Relaxed structures: P2/c YTaO4(001) on P21 HfZrO4(10-2) [ferroelectric hafnia (210)]

2 cells of YTaO4(001) on 1 of HfZrO4(10-2), with [100] along [010]; the film is strained by +4.6% and −0.9% in the plane and −0.7% along its normal. The learned potential PET-MAD placed the film on the substrate, for up to three pairs of terminations. DFT then relaxed up to 6 Å on each side of the interface, with the rest of the substrate held and the rest of the film rigid, and the same atoms of each slab alone.

The strained slab of P2/c YTaO4(001) alone (56 O, 14 Ta and 14 Y atoms), relaxed in r2SCAN+rVV10:
84
Lattice="5.0603 0 0 0 11.3616 0 0 0 32" pbc="T T F"
O 0.445 6.789 7.073
O 2.008 1.22 7.227
O 2.359 4.388 7.294
O 2.68 9.766 7.382
Y 3.523 2.684 8.139
Ta 1.222 5.545 8.175
Y 4.041 8.19 8.203
Ta 1.698 11.054 8.223
O 0.126 10.024 8.723
O 4.955 4.351 8.804
O 2.608 6.339 9.354
O 0.177 1.336 9.483
O 0.207 6.944 9.671
O 2.562 0.374 9.758
O 2.611 3.253 9.966
O 2.828 8.92 9.998
Ta 1.423 2.012 10.801
Y 4.091 5.146 10.78
Ta 1.618 7.712 10.791
Y 4.239 10.734 10.761
O 0.322 3.324 11.54
O 0.464 8.976 11.56
O 0.478 0.607 12.111
O 0.571 6.284 12.104
O 2.921 7.04 12.088
O 2.754 1.474 12.204
O 3.046 4.394 12.626
O 3.046 10.075 12.626
Y 4.387 2.542 13.407
Ta 1.859 5.603 13.408
Y 4.387 8.223 13.407
Ta 1.859 11.284 13.408
O 0.669 4.395 14.188
O 0.669 10.076 14.188
O 3.166 0.602 14.74
O 0.847 1.41 14.688
O 3.166 6.283 14.74
O 0.847 7.091 14.688
O 3.346 3.297 15.239
O 3.346 8.977 15.239
Ta 2.153 2.091 16.019
Y 4.686 5.152 16.019
Ta 2.153 7.772 16.019
Y 4.686 10.833 16.019
O 0.966 3.301 16.799
O 0.966 8.982 16.799
O 1.144 0.604 17.298
O 1.144 6.285 17.298
O 3.462 1.411 17.352
O 3.462 7.091 17.352
O 3.642 4.394 17.85
O 3.642 10.075 17.85
Y 4.983 2.542 18.63
Ta 2.455 5.603 18.631
Y 4.983 8.223 18.63
Ta 2.455 11.284 18.631
O 1.265 4.395 19.412
O 1.265 10.076 19.412
O 3.765 0.641 19.895
O 3.765 6.322 19.895
O 1.42 1.377 19.969
O 1.42 7.058 19.969
O 3.879 3.369 20.437
O 3.879 9.05 20.437
Ta 2.751 2.12 21.233
Ta 2.751 7.801 21.233
Y 0.197 5.189 21.264
Y 0.197 10.87 21.264
O 1.557 3.333 22.05
O 1.557 9.014 22.05
O 4.108 1.337 22.342
O 4.108 7.018 22.342
O 1.648 0.708 22.752
O 1.648 6.388 22.752
O 4.256 4.291 23.132
O 4.256 9.971 23.132
Y 0.364 2.526 23.795
Y 0.364 8.207 23.795
Ta 2.935 5.437 23.89
Ta 2.935 11.117 23.89
O 1.842 4.214 24.725
O 1.842 9.895 24.725
O 3.805 0.998 24.929
O 3.805 6.679 24.929
